Relaxed structures from a DFT study of an N vacancy in a stack of amorphous HfO2 between TiN(001) electrodes

They can include metastable forms and reference structures, such as a clean host or a free molecule. Learned potentials proposed many of the starting structures, and made any amorphous part.

A periodic cell (Hf53N64O106Ti65), relaxed in r2SCAN:
288
Lattice="10.79 0 0 0 10.79 0 -0.3902 -0.1193 27.2244" pbc="T T T"
Ti 5.702 5.717 0.028
N 1.151 6.936 0.03
N 9.431 8.641 -0.002
N 0.323 0.308 0.059
Ti 2.405 0.716 0.051
N 4.483 1.158 0.054
Ti 6.537 1.667 0.069
N 8.627 1.986 0.071
Ti 10.694 2.309 0.091
Ti 8.166 4.062 0.063
Ti 1.621 4.918 0.055
N 7.775 6.142 0.055
Ti 9.851 6.547 0.088
Ti 3.243 7.333 0.053
Ti 7.322 8.138 0.067
Ti 0.751 9.033 0.101
Ti 4.875 9.878 0.076
Ti 9.075 10.771 0.116
N 2.404 0.733 2.132
Ti 4.478 1.153 2.128
N 6.544 1.575 2.143
N 10.703 2.39 2.132
Ti 2.002 2.8 2.095
N 4.058 3.228 2.097
Ti 6.121 3.631 2.103
N 8.201 4.058 2.135
Ti 10.293 4.472 2.087
N 1.574 4.874 2.113
Ti 3.628 5.299 2.088
N 5.711 5.715 2.097
Ti 7.782 6.133 2.143
N 9.862 6.542 2.142
Ti 1.152 6.94 2.141
N 3.232 7.367 2.111
Ti 5.316 7.792 2.127
N 7.372 8.21 2.125
Ti 9.443 8.612 2.082
Ti 2.823 9.445 2.058
N 4.883 9.867 2.14
Ti 6.942 10.304 2.067
Ti 0.327 0.33 2.16
Ti 8.62 1.988 2.156
N 0.742 9.031 2.152
N 9.037 10.706 2.151
Ti 10.699 2.396 4.231
N 1.982 2.807 4.22
Ti 4.049 3.234 4.242
N 6.128 3.641 4.242
N 10.286 4.47 4.218
Ti 1.574 4.879 4.215
N 3.64 5.298 4.23
Ti 5.707 5.718 4.239
N 7.794 6.132 4.241
N 1.154 6.962 4.226
Ti 3.228 7.384 4.219
N 5.305 7.794 4.21
Ti 7.384 8.222 4.24
N 9.456 8.623 4.243
Ti 0.739 9.045 4.239
N 2.814 9.453 4.237
Ti 4.889 9.863 4.247
N 6.963 10.282 4.235
N 0.325 0.319 4.266
Ti 2.406 0.727 4.257
N 4.471 1.155 4.255
Ti 6.545 1.554 4.274
N 8.621 1.978 4.26
Ti 8.211 4.053 4.252
Ti 9.866 6.547 4.254
Ti 9.034 10.693 4.271
Ti 1.972 2.798 6.335
N 4.048 3.227 6.349
Ti 6.128 3.64 6.317
N 8.213 4.046 6.349
Ti 10.296 4.476 6.325
N 5.721 5.719 6.32
N 9.874 6.539 6.348
Ti 1.137 6.979 6.3
N 3.23 7.38 6.309
Ti 5.317 7.794 6.288
N 7.395 8.205 6.336
N 0.738 9.044 6.342
N 4.891 9.874 6.344
Ti 0.316 0.32 6.365
N 2.39 0.753 6.358
Ti 4.47 1.188 6.401
N 6.548 1.563 6.367
Ti 8.607 1.985 6.368
N 10.691 2.393 6.377
N 1.567 4.888 6.36
Ti 3.652 5.275 6.383
Ti 7.8 6.109 6.35
Ti 9.489 8.616 6.379
Ti 2.791 9.471 6.406
Ti 6.977 10.287 6.381
N 9.039 10.694 6.386
Ti 3.223 7.354 8.286
Ti 2.355 0.762 8.424
Ti 6.582 1.399 8.424
Ti 3.89 3.263 8.416
Ti 8.364 4.02 8.401
N 10.295 4.467 8.44
Ti 5.7 5.883 8.37
Ti 9.941 6.528 8.419
N 1.166 6.98 8.416
N 5.304 7.809 8.405
Ti 7.404 8.237 8.392
Ti 0.727 9.012 8.4
Ti 4.926 9.812 8.385
Ti -0.082 2.418 8.51
N 1.952 2.828 8.461
Ti 1.504 4.912 8.481
N 3.654 5.327 8.535
N 7.796 6.09 8.486
N 2.828 9.422 8.538
Ti 9.046 10.693 8.468
N 0.324 0.332 8.563
N 4.474 1.204 8.559
N 8.56 1.976 8.555
N 9.502 8.612 8.563
N 6.975 10.231 8.566
O 8.165 4.034 10.418
O 5.736 5.724 10.392
O 10.406 2.29 10.511
O 7.636 8.132 10.481
O 0.759 9.223 10.526
O 2.447 0.576 10.629
O 6.541 1.268 10.584
O 4.08 3.343 10.563
O 1.674 5.188 10.582
Hf 7.693 5.97 10.624
O 9.829 6.479 10.595
O 4.797 10.043 10.644
Hf 4.45 1.412 10.709
Hf 3.759 5.338 10.714
Hf 2.841 9.252 10.666
O 9.009 10.639 10.697
O 3.436 7.382 11.134
Hf 0.312 0.575 11.209
Hf 8.34 2.197 11.201
Hf 9.723 8.489 11.162
Hf 6.771 9.861 11.278
Hf 0.546 5.576 12.176
O 5.713 8.455 12.537
O 8.336 8.994 12.645
O 7.244 3.027 12.709
O 7.64 6.108 12.682
O 1.286 1.362 12.802
O 9.587 1.548 12.796
O 4.162 1.649 12.774
O 4.226 5.403 12.802
O 10.503 7.402 12.77
O 2.637 9.269 12.827
O -0.108 9.913 12.796
O 6.961 0.24 12.962
O 10.005 4.312 12.967
O 1.886 3.994 13.064
Hf 3.976 7.479 13.27
O 1.876 6.595 13.527
Hf 2.796 0.434 13.748
Hf 3.796 3.598 13.707
Hf 7.195 7.763 13.82
Hf 8.962 10.65 13.804
Hf 7.786 4.455 13.853
Hf 0.391 2.848 13.961
Hf 0.83 8.461 14.129
O 5.471 7.165 14.684
O 4.429 10.278 14.728
Hf 6.101 0.714 14.79
O 2.449 2.189 14.843
O 7.381 9.392 15.023
O 5.006 2.341 15.144
O 6.249 4.689 15.07
O 8.047 1.182 15.158
O 2.937 7.887 15.176
O 1.75 10.146 15.174
O 9.941 9.566 15.304
O 8.952 3.859 15.377
O 0.58 4.617 15.435
O 8.169 6.538 15.367
O -0.089 1.534 15.492
O 3.442 4.522 15.492
Hf 2.04 5.977 15.61
O 0.286 7.152 15.787
Hf 9.744 5.503 16.407
Hf 6.201 6.183 16.385
Hf 3.757 9.397 16.452
Hf 3.54 2.602 16.614
Hf 0.408 10.62 16.649
O 6.209 -0.045 16.742
Hf 9.032 2.281 16.652
Hf 8.022 9.602 16.946
O 3.288 0.655 17.076
O 4.793 7.747 17.122
O 9.333 0.406 17.402
O 7.36 2.406 17.676
O 10.196 3.628 17.704
O 7.677 5.254 17.697
O 2.098 6.363 17.683
O 1.976 9.284 17.712
O 5.016 5.181 17.805
O 7.259 7.862 17.853
O 4.939 2.503 18.044
O 2.369 3.59 17.993
O 10.128 9.092 17.988
O 1.02 1.087 18.125
O 10.055 6.401 18.273
Hf 0.796 7.737 18.534
O 4.489 9.867 18.485
Hf 5.956 0.814 18.681
Hf 6.398 3.843 18.691
O 7.573 10.402 18.856
Hf 3.29 5.222 18.954
Hf 2.677 0.098 19.06
Hf 0.683 2.875 19.125
Hf 5.387 8.086 19.056
Hf 8.315 6.51 19.41
Hf 9.524 10.378 19.602
O 9.741 1.595 19.789
O 3.798 7.04 19.936
O 6.828 2.112 20.081
O 6.382 6.618 20.091
O 0.71 10.034 20.106
O 4.436 0.998 20.195
O 4.697 4.213 20.231
O 7.631 4.535 20.233
O 8.651 8.472 20.195
O 1.957 1.631 20.423
O 2.068 4.36 20.408
O 1.151 7.083 20.398
O 10.347 3.813 20.559
O 5.957 9.335 20.61
O 3.057 9.638 20.763
Hf 8.538 2.799 20.872
O 9.368 6.246 21.199
Hf 3.436 2.844 21.492
Hf 0.446 5.354 21.513
Hf 5.746 5.368 21.686
Hf 1.507 -0.022 21.84
Hf 2.787 7.637 21.774
Hf 7.657 9.062 21.848
Hf 4.719 10.436 21.814
O 9.067 10.618 21.788
O 3.296 0.956 22.557
O 6.655 7.236 22.645
O 4.976 3.5 22.699
O 4.166 6.167 22.666
O 8.416 2.365 22.781
O 1.716 6.235 22.835
O 4.275 8.664 22.78
O 1.712 9.112 22.924
O 2.218 3.544 22.952
O 7.091 4.777 23.012
O 6.441 10.38 22.955
O 0.542 1.209 23.051
O 10.076 4.801 23.12
Hf 8.547 6.197 23.07
O 8.996 8.204 23.106
Hf 9.438 0.993 23.599
Hf 2.956 5.236 24.312
Hf 5.172 7.556 24.309
Hf 5.937 3.594 24.605
Hf 1.724 2.386 24.67
O 5.127 5.555 24.99
O 3.086 7.258 24.989
Hf 2.326 9.278 24.977
O 8.566 10.519 24.956
O 6.115 1.617 25.073
O 10.352 2.303 25.061
O 3.615 3.308 25.098
Hf 9.845 4.318 25.112
O 9.253 6.389 25.057
O 6.942 8.282 25.117
Hf 9.208 8.474 25.123
O 4.545 9.544 25.126
Hf 6.396 10.448 25.071
O 2.131 0.506 25.166
O 7.86 3.893 25.244
O 1.195 4.56 25.153
O 0.339 8.935 25.216
N 1.609 2.641 27.07
N 5.73 3.561 27.075
N 2.431 9.299 27.137
Ti 3.677 3.097 27.208
N 9.901 4.336 27.212
N 3.246 5.183 27.175
N 4.92 7.657 27.196
N 6.568 10.213 27.181
